Relaxed structures from a DFT study of Re on Zr's site in free-standing monolayer 1T-ZrSe2

They can include metastable forms and reference structures, such as a clean host or a free molecule. Learned potentials proposed many of the starting structures, and made any amorphous part.

A slab (ReSe72Zr35, charge +2, net moment 1 μB), relaxed in r2SCAN+rVV10:
108
Lattice="22.7573 0 0 -11.3786 19.7084 0 0 0 19" pbc="T T F"
Se 1.793 1.03 7.945
Se 20.962 1.032 7.944
Se 5.661 1.081 7.935
Se 9.476 1.086 7.941
Se 13.282 1.086 7.942
Se 17.096 1.081 7.937
Se -0.002 4.355 7.931
Se 3.771 4.356 7.935
Se 7.579 4.369 7.938
Se 11.379 4.372 7.943
Se 15.178 4.369 7.94
Se 18.985 4.355 7.937
Se -1.892 7.65 7.942
Se 1.89 7.65 7.941
Se 5.682 7.653 7.94
Se 9.481 7.658 7.941
Se 13.276 7.657 7.942
Se 17.075 7.653 7.942
Se -3.792 10.943 7.942
Se -0.001 10.94 7.943
Se 3.791 10.943 7.941
Se 7.585 10.95 7.938
Se 15.171 10.95 7.939
Se 11.378 10.951 7.934
Se -5.694 14.237 7.937
Se -1.899 14.23 7.942
Se 1.898 14.23 7.942
Se 5.693 14.237 7.937
Se 9.487 14.255 7.93
Se 13.27 14.255 7.929
Se -7.602 17.526 7.926
Se -3.802 17.513 7.938
Se 0 17.512 7.942
Se 3.802 17.514 7.939
Se 7.602 17.526 7.927
Se 11.377 17.635 7.94
Zr 3.741 -0.002 9.497
Re 22.754 -0.001 9.496
Zr -1.87 3.237 9.497
Zr 1.87 3.236 9.493
Zr 5.674 3.272 9.494
Zr 9.477 3.276 9.506
Zr 13.28 3.276 9.507
Zr 17.083 3.271 9.498
Zr 0 6.549 9.511
Zr 3.783 6.548 9.504
Zr 18.974 6.548 9.506
Zr 7.58 6.563 9.504
Zr 11.378 6.564 9.51
Zr 15.177 6.563 9.506
Zr -1.898 9.844 9.511
Zr 1.897 9.844 9.51
Zr 5.689 9.849 9.505
Zr 17.067 9.85 9.506
Zr 9.482 9.855 9.502
Zr 13.275 9.855 9.501
Zr -3.799 13.137 9.508
Zr -0.001 13.133 9.507
Zr 3.798 13.137 9.508
Zr 7.595 13.15 9.499
Zr 11.379 13.153 9.491
Zr 15.161 13.151 9.5
Zr -5.707 16.428 9.505
Zr -1.902 16.421 9.509
Zr 1.901 16.421 9.509
Zr 5.705 16.428 9.505
Zr 9.506 16.462 9.488
Zr 13.249 16.464 9.486
Zr -3.812 19.702 9.502
Zr 0 19.703 9.506
Zr 3.812 19.702 9.504
Zr 7.638 19.706 9.499
Se 0 2.064 11.049
Se -9.589 18.666 11.044
Se 9.588 18.665 11.045
Se 3.77 2.172 11.066
Se 7.571 2.183 11.068
Se 11.378 2.184 11.073
Se 15.185 2.182 11.07
Se 18.988 2.171 11.069
Se -1.889 5.435 11.068
Se 1.889 5.434 11.067
Se 5.682 5.457 11.068
Se 9.478 5.467 11.072
Se 13.278 5.467 11.074
Se 17.075 5.457 11.071
Se -3.794 8.744 11.072
Se 0 8.742 11.074
Se 3.793 8.743 11.07
Se 7.586 8.754 11.07
Se 11.378 8.76 11.071
Se 15.17 8.755 11.071
Se -5.7 12.045 11.068
Se -1.899 12.038 11.073
Se 1.899 12.038 11.072
Se 5.699 12.044 11.068
Se 9.488 12.052 11.064
Se 13.268 12.053 11.064
Se -7.613 15.347 11.061
Se -3.805 15.329 11.071
Se 0 15.325 11.072
Se 3.804 15.329 11.071
Se 7.612 15.346 11.061
Se 11.379 15.35 11.061
Se -5.722 18.618 11.065
Se -1.906 18.612 11.07
Se 1.905 18.612 11.071
Se 5.721 18.617 11.066

A slab (ReSe72Zr35, charge +1, net moment 2 μB), relaxed in r2SCAN+rVV10:
108
Lattice="22.7573 0 0 -11.3786 19.7084 0 0 0 19" pbc="T T F"
Se 1.792 1.036 7.945
Se 5.66 1.085 7.928
Se 9.477 1.09 7.934
Se 13.285 1.09 7.939
Se 17.096 1.085 7.939
Se -0.001 4.36 7.933
Se 3.768 4.361 7.931
Se 7.578 4.376 7.928
Se 11.381 4.377 7.933
Se 15.181 4.374 7.935
Se 18.987 4.36 7.938
Se -1.891 7.655 7.943
Se 1.889 7.656 7.941
Se 5.68 7.662 7.935
Se 9.481 7.666 7.931
Se 13.278 7.664 7.933
Se 17.077 7.659 7.939
Se -3.79 10.949 7.94
Se 0 10.947 7.945
Se 3.79 10.951 7.942
Se 7.584 10.959 7.936
Se 11.379 10.958 7.929
Se 15.173 10.957 7.934
Se -5.693 14.242 7.935
Se -1.897 14.235 7.942
Se 1.899 14.235 7.945
Se 5.693 14.245 7.943
Se 9.487 14.264 7.933
Se 13.269 14.264 7.93
Se -7.604 17.529 7.927
Se -3.802 17.517 7.935
Se 0.002 17.517 7.941
Se 3.804 17.519 7.944
Se 7.602 17.53 7.935
Se 11.377 17.638 7.946
Se 20.962 1.037 7.95
Re 0.001 -0.001 9.495
Zr 3.741 -0.001 9.492
Zr 7.568 0 9.494
Zr 11.379 0 9.502
Zr 15.191 0.001 9.506
Zr 19.015 0.001 9.501
Zr -1.871 3.241 9.5
Zr 1.869 3.241 9.495
Zr 5.673 3.275 9.485
Zr 9.476 3.282 9.492
Zr 13.279 3.282 9.498
Zr 17.082 3.278 9.496
Zr -3.783 6.553 9.505
Zr 0.001 6.553 9.512
Zr 3.784 6.553 9.498
Zr 7.58 6.566 9.492
Zr 11.379 6.57 9.496
Zr 15.176 6.568 9.498
Zr -1.897 9.849 9.509
Zr 1.897 9.849 9.51
Zr -5.689 9.854 9.501
Zr 5.689 9.854 9.502
Zr 9.482 9.859 9.493
Zr 13.275 9.861 9.493
Zr -3.798 13.142 9.505
Zr 0.001 13.139 9.509
Zr 3.799 13.142 9.51
Zr -7.594 13.155 9.496
Zr 7.596 13.155 9.5
Zr 11.378 13.157 9.487
Zr -5.704 16.433 9.502
Zr -1.901 16.427 9.505
Zr 1.902 16.427 9.51
Zr 5.704 16.433 9.513
Zr -9.507 16.466 9.493
Zr 9.507 16.469 9.497
Se 0.002 2.07 11.046
Se -9.584 18.673 11.042
Se 9.588 18.673 11.047
Se 3.775 2.178 11.059
Se 7.573 2.19 11.056
Se 11.377 2.192 11.062
Se 15.182 2.191 11.066
Se 18.985 2.179 11.068
Se -1.89 5.442 11.067
Se 1.892 5.441 11.064
Se 5.684 5.463 11.057
Se 9.479 5.473 11.058
Se 13.276 5.474 11.062
Se 17.073 5.465 11.066
Se 0 8.748 11.073
Se 3.795 8.748 11.066
Se -3.794 8.751 11.068
Se 7.589 8.758 11.061
Se 11.378 8.763 11.059
Se 15.169 8.76 11.062
Se -1.9 12.044 11.071
Se 1.899 12.043 11.072
Se 5.7 12.048 11.067
Se -5.699 12.05 11.063
Se 9.49 12.054 11.059
Se 13.269 12.055 11.057
Se -3.804 15.335 11.066
Se -0.002 15.332 11.071
Se 3.803 15.334 11.073
Se 7.612 15.35 11.066
Se -7.61 15.351 11.059
Se 11.38 15.351 11.061
Se -5.72 18.624 11.058
Se -1.907 18.62 11.063
Se 1.903 18.62 11.068
Se 5.721 18.625 11.069

A slab (ReSe72Zr35, net moment 3 μB), relaxed in r2SCAN+rVV10:
108
Lattice="22.7573 0 0 -11.3786 19.7084 0 0 0 19" pbc="T T F"
Se 5.659 1.087 7.936
Se 9.474 1.092 7.938
Se 13.284 1.093 7.94
Se 17.099 1.087 7.941
Se -0.001 4.355 7.938
Se 3.769 4.359 7.939
Se 7.578 4.375 7.938
Se 11.379 4.377 7.94
Se 15.18 4.375 7.939
Se 18.989 4.357 7.942
Se -1.891 7.651 7.938
Se 1.891 7.651 7.938
Se 5.681 7.658 7.939
Se 9.481 7.666 7.938
Se 13.277 7.665 7.94
Se 17.075 7.657 7.939
Se -3.793 10.948 7.932
Se 0 10.945 7.931
Se 3.794 10.949 7.933
Se 7.588 10.957 7.937
Se 11.379 10.958 7.936
Se 15.17 10.957 7.937
Se -5.697 14.244 7.933
Se -1.899 14.237 7.929
Se 1.9 14.237 7.931
Se 5.697 14.246 7.935
Se 9.49 14.267 7.938
Se 13.267 14.265 7.935
Se -7.607 17.531 7.932
Se -3.806 17.522 7.933
Se 0.002 17.521 7.933
Se 3.807 17.523 7.937
Se 7.609 17.532 7.937
Se 1.794 1.037 7.95
Se 20.96 1.038 7.958
Se 11.377 17.635 7.952
Zr 3.74 -0.001 9.497
Zr 7.568 0.001 9.499
Zr 11.379 0.001 9.499
Zr 15.19 0.002 9.501
Zr 19.015 0.004 9.506
Zr -1.871 3.24 9.511
Zr 1.867 3.243 9.502
Zr 5.671 3.274 9.495
Zr 9.475 3.283 9.5
Zr 13.278 3.283 9.503
Zr 17.079 3.28 9.496
Zr -3.783 6.553 9.501
Zr 0.002 6.554 9.506
Zr 3.786 6.553 9.503
Zr 7.58 6.566 9.499
Zr 11.378 6.57 9.501
Zr 15.176 6.569 9.502
Zr -1.897 9.849 9.496
Zr 1.897 9.849 9.496
Zr -5.689 9.854 9.497
Zr 5.689 9.855 9.498
Zr 9.481 9.858 9.499
Zr 13.275 9.861 9.5
Zr -3.797 13.142 9.493
Zr 0.001 13.139 9.492
Zr 3.799 13.142 9.495
Zr -7.593 13.155 9.496
Zr 7.596 13.155 9.495
Zr 11.376 13.153 9.493
Zr -5.704 16.435 9.5
Zr -1.902 16.427 9.493
Zr 1.901 16.427 9.497
Zr 5.703 16.434 9.503
Zr 9.503 16.469 9.508
Zr 13.248 16.462 9.498
Re -11.375 19.703 9.494
Se 0.003 2.068 11.047
Se -9.585 18.672 11.045
Se 9.589 18.674 11.048
Se 3.775 2.177 11.065
Se 7.574 2.188 11.062
Se 11.378 2.189 11.064
Se 15.183 2.189 11.064
Se 18.982 2.179 11.071
Se -1.889 5.448 11.066
Se 1.889 5.445 11.065
Se 5.683 5.466 11.063
Se 9.479 5.473 11.064
Se 13.277 5.474 11.065
Se 17.075 5.466 11.064
Se -3.791 8.753 11.059
Se 0 8.752 11.061
Se 3.791 8.753 11.059
Se 7.585 8.761 11.062
Se 11.379 8.763 11.063
Se 15.173 8.762 11.063
Se -1.898 12.045 11.055
Se 1.897 12.044 11.056
Se -5.695 12.052 11.057
Se 5.696 12.051 11.057
Se 9.486 12.056 11.061
Se 13.272 12.055 11.06
Se -3.8 15.334 11.056
Se -0.001 15.331 11.055
Se 3.801 15.333 11.06
Se 7.607 15.349 11.063
Se 11.382 15.349 11.066
Se -7.607 15.35 11.059
Se -5.72 18.621 11.06
Se -1.906 18.615 11.058
Se 1.904 18.616 11.06
Se 5.718 18.621 11.064

A slab (ReSe72Zr35, charge -1, net moment 2 μB), relaxed in r2SCAN+rVV10:
108
Lattice="22.7573 0 0 -11.3786 19.7084 0 0 0 19" pbc="T T F"
Se 1.797 1.005 7.903
Se 5.659 1.075 7.917
Se 9.475 1.088 7.926
Se 13.286 1.089 7.932
Se 17.103 1.085 7.94
Se -0.008 4.34 7.934
Se 3.746 4.343 7.931
Se 7.569 4.37 7.913
Se 11.375 4.376 7.918
Se 15.182 4.374 7.921
Se 18.993 4.356 7.938
Se -1.881 7.646 7.945
Se 1.878 7.645 7.945
Se 5.666 7.66 7.929
Se 9.473 7.669 7.91
Se 13.276 7.669 7.913
Se 17.081 7.659 7.924
Se -3.782 10.948 7.93
Se 0.01 10.942 7.947
Se 3.787 10.954 7.944
Se 7.578 10.972 7.927
Se 11.378 10.97 7.906
Se 15.176 10.961 7.916
Se -5.685 14.243 7.925
Se -1.888 14.233 7.939
Se 1.909 14.234 7.949
Se 5.696 14.262 7.946
Se 9.489 14.297 7.927
Se 13.279 14.275 7.91
Se -7.59 17.526 7.903
Se -3.795 17.516 7.93
Se 0.008 17.515 7.938
Se 7.615 17.55 7.935
Se 11.409 17.661 7.91
Se 20.97 1.036 7.955
Se 3.817 17.518 7.95
Zr 11.367 13.189 9.45
Re 0.006 0.011 9.503
Zr 7.556 0.005 9.487
Zr 11.379 0.001 9.493
Zr 15.201 0 9.501
Zr 19.04 0.011 9.514
Zr 1.803 3.128 9.5
Zr 20.89 3.218 9.513
Zr 5.635 3.269 9.458
Zr 9.461 3.283 9.481
Zr 13.276 3.284 9.481
Zr 17.088 3.275 9.486
Zr -3.773 6.547 9.496
Zr 0.013 6.518 9.532
Zr 3.759 6.508 9.495
Zr 7.562 6.567 9.467
Zr 11.37 6.576 9.468
Zr 15.176 6.571 9.475
Zr -1.888 9.837 9.499
Zr 1.907 9.832 9.518
Zr -5.688 9.855 9.481
Zr 5.688 9.852 9.494
Zr 9.472 9.875 9.464
Zr 13.269 9.874 9.47
Zr -3.794 13.142 9.495
Zr 0.01 13.134 9.51
Zr 3.817 13.142 9.519
Zr -7.6 13.165 9.478
Zr 7.618 13.194 9.492
Zr -5.712 16.439 9.492
Zr -1.899 16.428 9.5
Zr 1.915 16.428 9.507
Zr 5.739 16.442 9.534
Zr -9.514 16.489 9.475
Zr 9.568 16.577 9.496
Zr -7.661 19.701 9.482
Se 7.565 2.192 11.04
Se 11.374 2.197 11.046
Se 5.683 5.45 11.044
Se 9.473 5.479 11.035
Se 13.27 5.482 11.037
Se 17.064 5.472 11.049
Se 7.595 8.757 11.041
Se 11.374 8.769 11.03
Se 15.165 8.764 11.038
Se -5.7 12.05 11.044
Se 9.503 12.064 11.038
Se 13.265 12.062 11.029
Se -7.608 15.351 11.043
Se -5.721 18.623 11.048
Se -9.587 18.674 11.041
Se -0.031 2.064 11.097
Se 3.767 2.162 11.061
Se 15.176 2.199 11.053
Se 18.969 2.19 11.085
Se -1.903 5.443 11.072
Se 1.887 5.418 11.062
Se -0.002 8.743 11.072
Se 3.8 8.739 11.059
Se -3.798 8.753 11.053
Se -1.899 12.04 11.06
Se 1.904 12.04 11.071
Se 5.713 12.05 11.058
Se -3.801 15.334 11.056
Se 0.004 15.333 11.064
Se 3.81 15.339 11.075
Se 7.636 15.366 11.059
Se 11.393 15.366 11.053
Se -1.906 18.621 11.053
Se 1.903 18.624 11.061
Se 5.719 18.638 11.074
Se 9.584 18.707 11.087

A slab (ReSe72Zr35, charge -2, net moment 1 μB), relaxed in r2SCAN+rVV10:
108
Lattice="22.7573 0 0 -11.3786 19.7084 0 0 0 19" pbc="T T F"
Se 1.867 1.052 7.746
Se 5.661 1.08 7.883
Se 9.479 1.084 7.904
Se 13.289 1.087 7.912
Se 17.12 1.081 7.917
Se 20.981 1.054 7.922
Se 3.731 4.341 7.906
Se -0.008 4.358 7.934
Se 7.572 4.376 7.882
Se 11.381 4.378 7.894
Se 15.189 4.376 7.901
Se 19.016 4.354 7.932
Se 5.656 7.664 7.917
Se 9.476 7.675 7.891
Se 13.285 7.675 7.897
Se 17.096 7.666 7.926
Se -3.774 10.952 7.948
Se 3.776 10.952 7.95
Se 7.575 10.978 7.919
Se 11.38 10.974 7.897
Se 15.185 10.976 7.923
Se -5.684 14.249 7.938
Se 5.689 14.255 7.943
Se 9.489 14.304 7.915
Se 13.279 14.285 7.91
Se -7.595 17.533 7.898
Se -3.802 17.511 7.926
Se 0.003 17.51 7.937
Se 3.809 17.515 7.939
Se 7.602 17.543 7.927
Se -1.87 7.647 7.963
Se 1.869 7.646 7.959
Se 0.005 10.943 7.966
Se -1.891 14.234 7.954
Se 1.9 14.234 7.957
Se 11.402 17.767 7.972
Zr 5.605 3.259 9.413
Zr 9.453 3.278 9.449
Zr 7.55 6.556 9.439
Zr 11.373 6.568 9.445
Zr 9.477 9.869 9.449
Zr 11.381 13.197 9.446
Zr -9.533 16.539 9.44
Zr 3.627 0.041 9.46
Zr 7.514 0.011 9.467
Zr 11.364 0.008 9.481
Zr 15.209 0.015 9.477
Zr 19.076 0.018 9.518
Re 0.154 0.344 9.475
Zr 1.733 3.009 9.496
Zr -1.754 3.128 9.524
Zr 13.293 3.284 9.458
Zr 17.135 3.275 9.452
Zr -3.739 6.494 9.501
Zr 3.725 6.457 9.491
Zr 15.195 6.566 9.453
Zr -5.672 9.839 9.487
Zr -1.891 9.818 9.527
Zr 1.898 9.814 9.535
Zr 5.671 9.826 9.485
Zr 13.28 9.875 9.454
Zr -3.803 13.149 9.514
Zr 0 13.129 9.526
Zr 3.805 13.141 9.52
Zr -7.593 13.179 9.489
Zr 7.603 13.172 9.484
Zr -1.912 16.438 9.511
Zr 1.908 16.436 9.513
Zr -5.733 16.47 9.507
Zr 5.733 16.454 9.518
Zr 9.55 16.551 9.474
Zr 0.016 6.476 9.568
Se 3.781 2.169 11.046
Se 7.562 2.203 11.01
Se 11.374 2.207 11.022
Se 15.183 2.203 11.027
Se 5.691 5.443 11.019
Se 9.476 5.479 11.007
Se 13.275 5.483 11.015
Se 17.065 5.459 11.04
Se 7.597 8.75 11.022
Se 11.377 8.767 11.012
Se 15.161 8.758 11.03
Se 9.501 12.061 11.024
Se 13.261 12.062 11.027
Se -7.63 15.376 11.042
Se 7.642 15.374 11.047
Se 11.388 15.368 11.031
Se -5.731 18.645 11.034
Se -1.909 18.637 11.042
Se 1.91 18.637 11.045
Se -9.592 18.726 11.021
Se 9.668 18.765 10.99
Se 18.974 2.181 11.068
Se -1.897 5.439 11.093
Se 1.896 5.406 11.08
Se -3.804 8.748 11.066
Se 0.002 8.746 11.095
Se 3.809 8.734 11.058
Se -1.902 12.045 11.078
Se 1.906 12.044 11.081
Se -5.708 12.055 11.055
Se 5.718 12.051 11.05
Se -3.807 15.345 11.064
Se 0.001 15.343 11.07
Se 3.81 15.342 11.07
Se 5.723 18.641 11.054
Se -0.023 2.16 11.254

A slab (ReSe72Zr35, charge -2, net moment 1 μB), relaxed in r2SCAN+rVV10:
108
Lattice="22.7573 0 0 -11.3786 19.7084 0 0 0 19" pbc="T T F"
Se 1.832 1.069 7.771
Se 3.766 4.362 7.847
Se 7.578 4.37 7.844
Se 11.386 4.367 7.848
Se 15.198 4.364 7.85
Se 9.483 7.665 7.849
Se 13.29 7.665 7.848
Se 11.384 10.962 7.847
Se 11.379 17.606 7.81
Se 21.085 0.968 7.922
Se 5.627 1.063 7.877
Se 9.466 1.067 7.878
Se 13.295 1.07 7.875
Se 17.126 1.062 7.866
Se 19.02 4.348 7.865
Se 0.017 4.364 7.859
Se -1.879 7.66 7.893
Se 1.886 7.662 7.884
Se 5.681 7.664 7.861
Se 17.1 7.661 7.875
Se -3.782 10.966 7.905
Se -0.002 10.953 7.91
Se 3.786 10.954 7.891
Se 7.583 10.959 7.862
Se 15.188 10.977 7.879
Se -1.906 14.24 7.924
Se 1.893 14.235 7.911
Se 5.688 14.245 7.888
Se -5.695 14.272 7.923
Se 9.487 14.272 7.854
Se 13.273 14.302 7.881
Se -7.61 17.53 7.901
Se -3.829 17.505 7.923
Se -0.01 17.501 7.906
Se 3.805 17.506 7.896
Se 7.607 17.511 7.866
Zr -1.811 3.164 9.399
Zr 1.86 3.17 9.438
Zr 5.64 3.228 9.381
Zr 9.461 3.261 9.4
Zr 13.29 3.271 9.404
Zr 17.123 3.256 9.397
Zr -3.764 6.539 9.44
Zr 3.781 6.521 9.422
Zr 7.573 6.551 9.41
Zr 11.38 6.568 9.399
Zr 15.192 6.566 9.403
Zr 5.694 9.849 9.436
Zr -5.699 9.883 9.441
Zr 9.493 9.873 9.41
Zr 13.286 9.885 9.401
Zr 7.62 13.169 9.424
Zr 11.403 13.21 9.388
Re -11.036 19.551 9.414
Zr -0.033 19.704 9.441
Zr 3.829 19.702 9.441
Zr 7.725 19.698 9.407
Zr 0.007 6.519 9.463
Zr -1.901 9.846 9.472
Zr 1.898 9.838 9.464
Zr -0.013 13.145 9.483
Zr 3.807 13.145 9.465
Zr -7.638 13.245 9.456
Zr -3.831 13.167 9.49
Zr -1.939 16.443 9.491
Zr 1.9 16.432 9.474
Zr 5.733 16.443 9.467
Zr -5.783 16.482 9.536
Zr 9.552 16.512 9.451
Zr -9.596 16.668 9.486
Zr -7.877 19.695 9.478
Zr -3.917 19.702 9.455
Se 9.693 18.671 10.946
Se 0.062 1.997 10.955
Se 3.773 2.197 11.012
Se 7.565 2.209 10.983
Se 11.381 2.203 10.98
Se 15.2 2.196 10.978
Se 19.012 2.164 10.979
Se -1.877 5.404 10.993
Se 1.906 5.433 10.993
Se 17.078 5.448 10.978
Se 5.692 5.456 10.97
Se 9.489 5.468 10.965
Se 13.286 5.469 10.964
Se -3.796 8.733 11.007
Se 0.006 8.738 11.02
Se 3.806 8.739 10.997
Se 15.163 8.75 10.98
Se 7.6 8.751 10.977
Se 11.387 8.757 10.966
Se -5.713 12.04 11.019
Se -1.901 12.037 11.036
Se 1.907 12.038 11.025
Se 5.714 12.043 10.998
Se 9.499 12.05 10.973
Se 13.25 12.051 10.987
Se 0.004 15.336 11.037
Se 3.812 15.334 11.023
Se 7.624 15.341 10.998
Se 11.364 15.342 11.016
Se -1.907 18.638 11.019
Se 1.918 18.631 11.008
Se 5.759 18.634 10.996
Se -7.627 15.349 11.057
Se -3.804 15.335 11.056
Se -5.734 18.644 11.054
Se -9.488 18.612 11.229

A slab (ReSe72Zr35, charge -2, net moment 3 μB), relaxed in r2SCAN+rVV10:
108
Lattice="22.7573 0 0 -11.3786 19.7084 0 0 0 19" pbc="T T F"
Se 1.801 0.998 7.906
Se 5.666 1.073 7.917
Se 9.479 1.089 7.927
Se 13.286 1.091 7.927
Se 17.101 1.087 7.937
Se -0.009 4.341 7.94
Se 3.745 4.341 7.938
Se 7.573 4.37 7.923
Se 11.375 4.376 7.926
Se 15.18 4.376 7.928
Se 18.99 4.358 7.938
Se -1.881 7.645 7.948
Se 1.88 7.644 7.948
Se 5.669 7.659 7.94
Se 9.476 7.669 7.92
Se 13.277 7.67 7.926
Se 17.078 7.659 7.927
Se -3.781 10.944 7.937
Se 0.01 10.939 7.947
Se 3.79 10.951 7.949
Se 7.582 10.971 7.939
Se 11.381 10.967 7.922
Se 15.177 10.957 7.927
Se -5.682 14.239 7.931
Se -1.886 14.23 7.932
Se 1.911 14.232 7.947
Se 5.699 14.26 7.948
Se 9.493 14.296 7.938
Se 13.284 14.266 7.916
Se -7.582 17.518 7.908
Se -3.793 17.512 7.931
Se 0.012 17.513 7.937
Se 3.819 17.518 7.948
Se 7.616 17.55 7.939
Se 11.418 17.65 7.908
Se 20.966 1.038 7.961
Re 0.001 0.003 9.501
Zr 7.568 -0.001 9.494
Zr 11.379 0.001 9.496
Zr 15.191 0.003 9.5
Zr 19.026 0.017 9.514
Zr 1.798 3.118 9.502
Zr 20.88 3.229 9.515
Zr 5.641 3.264 9.464
Zr 9.467 3.28 9.494
Zr 13.275 3.285 9.491
Zr 17.078 3.28 9.489
Zr 0.007 6.522 9.535
Zr 3.758 6.507 9.503
Zr -3.784 6.553 9.5
Zr 7.568 6.566 9.48
Zr 11.376 6.573 9.487
Zr 15.174 6.572 9.491
Zr -1.894 9.841 9.503
Zr 1.903 9.838 9.522
Zr -5.688 9.855 9.496
Zr 5.689 9.854 9.503
Zr 9.477 9.871 9.48
Zr 13.274 9.871 9.493
Zr -3.793 13.141 9.502
Zr 0.005 13.138 9.51
Zr 3.812 13.144 9.522
Zr -7.591 13.157 9.494
Zr 7.621 13.2 9.501
Zr 11.372 13.188 9.464
Zr -5.701 16.432 9.503
Zr -1.897 16.426 9.502
Zr 1.91 16.43 9.503
Zr 5.735 16.445 9.536
Zr -9.503 16.48 9.48
Zr 9.577 16.592 9.499
Zr -7.648 19.696 9.482
Se 7.562 2.191 11.049
Se 13.264 12.065 11.048
Se -9.584 18.672 11.038
Se -0.04 2.061 11.094
Se 3.764 2.159 11.06
Se 11.37 2.196 11.057
Se 15.173 2.199 11.062
Se 18.961 2.193 11.086
Se -1.906 5.445 11.081
Se 1.885 5.414 11.064
Se 5.68 5.448 11.055
Se 9.47 5.477 11.051
Se 13.267 5.481 11.062
Se 17.062 5.471 11.061
Se -0.003 8.744 11.076
Se 3.797 8.739 11.064
Se -3.797 8.754 11.067
Se 7.591 8.758 11.054
Se 11.372 8.771 11.051
Se 15.163 8.766 11.057
Se -1.899 12.04 11.069
Se 1.901 12.042 11.08
Se -5.698 12.052 11.066
Se 5.71 12.052 11.064
Se 9.502 12.066 11.054
Se -3.799 15.334 11.064
Se 0.004 15.335 11.069
Se 3.807 15.341 11.076
Se -7.608 15.353 11.057
Se 7.635 15.371 11.063
Se 11.392 15.37 11.059
Se -5.721 18.623 11.057
Se -1.906 18.619 11.067
Se 1.9 18.623 11.067
Se 5.713 18.639 11.079
Se 9.577 18.714 11.091

A slab (ReSe72Zr35, net moment 3 μB), relaxed in HSE06:
108
Lattice="22.7534 0 0 -11.3767 19.705 0 0 0 19" pbc="T T F"
Se 5.662 1.087 7.929
Se 9.476 1.089 7.935
Se 13.283 1.09 7.944
Se 17.091 1.085 7.946
Se -0.003 4.364 7.944
Se 3.769 4.363 7.935
Se 7.579 4.375 7.928
Se 11.382 4.375 7.934
Se 15.179 4.374 7.94
Se 18.982 4.362 7.946
Se 1.888 7.657 7.947
Se 5.678 7.661 7.938
Se 9.48 7.664 7.93
Se 13.279 7.661 7.934
Se 17.074 7.657 7.945
Se -3.79 10.946 7.945
Se 3.788 10.95 7.947
Se 7.582 10.957 7.938
Se 11.377 10.953 7.929
Se 15.171 10.953 7.935
Se -5.692 14.24 7.937
Se -1.896 14.231 7.944
Se 5.69 14.242 7.948
Se 9.483 14.259 7.936
Se 13.267 14.258 7.93
Se -7.601 17.525 7.929
Se -3.801 17.515 7.937
Se 0.003 17.514 7.944
Se 7.596 17.525 7.945
Se 1.794 1.038 7.954
Se 20.952 1.04 7.965
Se -1.892 7.656 7.951
Se 0 10.945 7.951
Se 1.898 14.233 7.951
Se 3.801 17.515 7.952
Se 11.374 17.632 7.954
Re 0 -0.001 9.498
Zr 7.569 0.002 9.491
Zr 11.377 0 9.5
Zr 15.184 -0.002 9.509
Zr 19.004 0.004 9.507
Zr 1.869 3.239 9.498
Zr 20.875 3.245 9.507
Zr 5.671 3.276 9.483
Zr 9.473 3.284 9.488
Zr 13.274 3.281 9.5
Zr 17.072 3.28 9.498
Zr -3.783 6.556 9.509
Zr 0.002 6.551 9.515
Zr 3.782 6.551 9.499
Zr 7.578 6.567 9.488
Zr 11.376 6.569 9.491
Zr 15.172 6.569 9.501
Zr -1.893 9.847 9.512
Zr 1.898 9.847 9.512
Zr -5.688 9.852 9.501
Zr 5.688 9.853 9.5
Zr 9.478 9.858 9.488
Zr 13.27 9.859 9.489
Zr -7.594 13.149 9.491
Zr -3.796 13.137 9.501
Zr 0.001 13.136 9.51
Zr 3.798 13.138 9.513
Zr 7.594 13.154 9.5
Zr 11.374 13.154 9.483
Zr -5.696 16.426 9.501
Zr -1.898 16.424 9.501
Zr 1.902 16.422 9.512
Zr 5.705 16.428 9.516
Zr -9.499 16.459 9.491
Zr 9.506 16.466 9.498
Zr -7.628 19.701 9.49
Se 0.003 2.072 11.042
Se 7.575 2.19 11.048
Se 9.477 5.472 11.05
Se 11.376 8.761 11.05
Se 13.268 12.05 11.049
Se -9.576 18.665 11.032
Se 9.583 18.666 11.043
Se 3.78 2.18 11.053
Se 11.374 2.191 11.056
Se 15.179 2.191 11.063
Se 18.978 2.18 11.069
Se -1.89 5.446 11.069
Se 1.893 5.445 11.062
Se 5.685 5.463 11.051
Se 13.272 5.474 11.057
Se 17.069 5.465 11.063
Se 3.795 8.748 11.061
Se -3.795 8.751 11.066
Se 0 8.751 11.071
Se 7.588 8.756 11.053
Se 15.166 8.759 11.057
Se -5.698 12.049 11.057
Se -1.902 12.044 11.067
Se 1.897 12.042 11.07
Se 5.698 12.044 11.062
Se 9.488 12.049 11.052
Se -7.606 15.344 11.052
Se -3.803 15.333 11.06
Se -0.005 15.331 11.067
Se 3.798 15.33 11.072
Se 7.608 15.343 11.063
Se 11.379 15.342 11.054
Se -5.715 18.62 11.052
Se -1.907 18.616 11.056
Se 1.9 18.616 11.066
Se 5.715 18.619 11.069
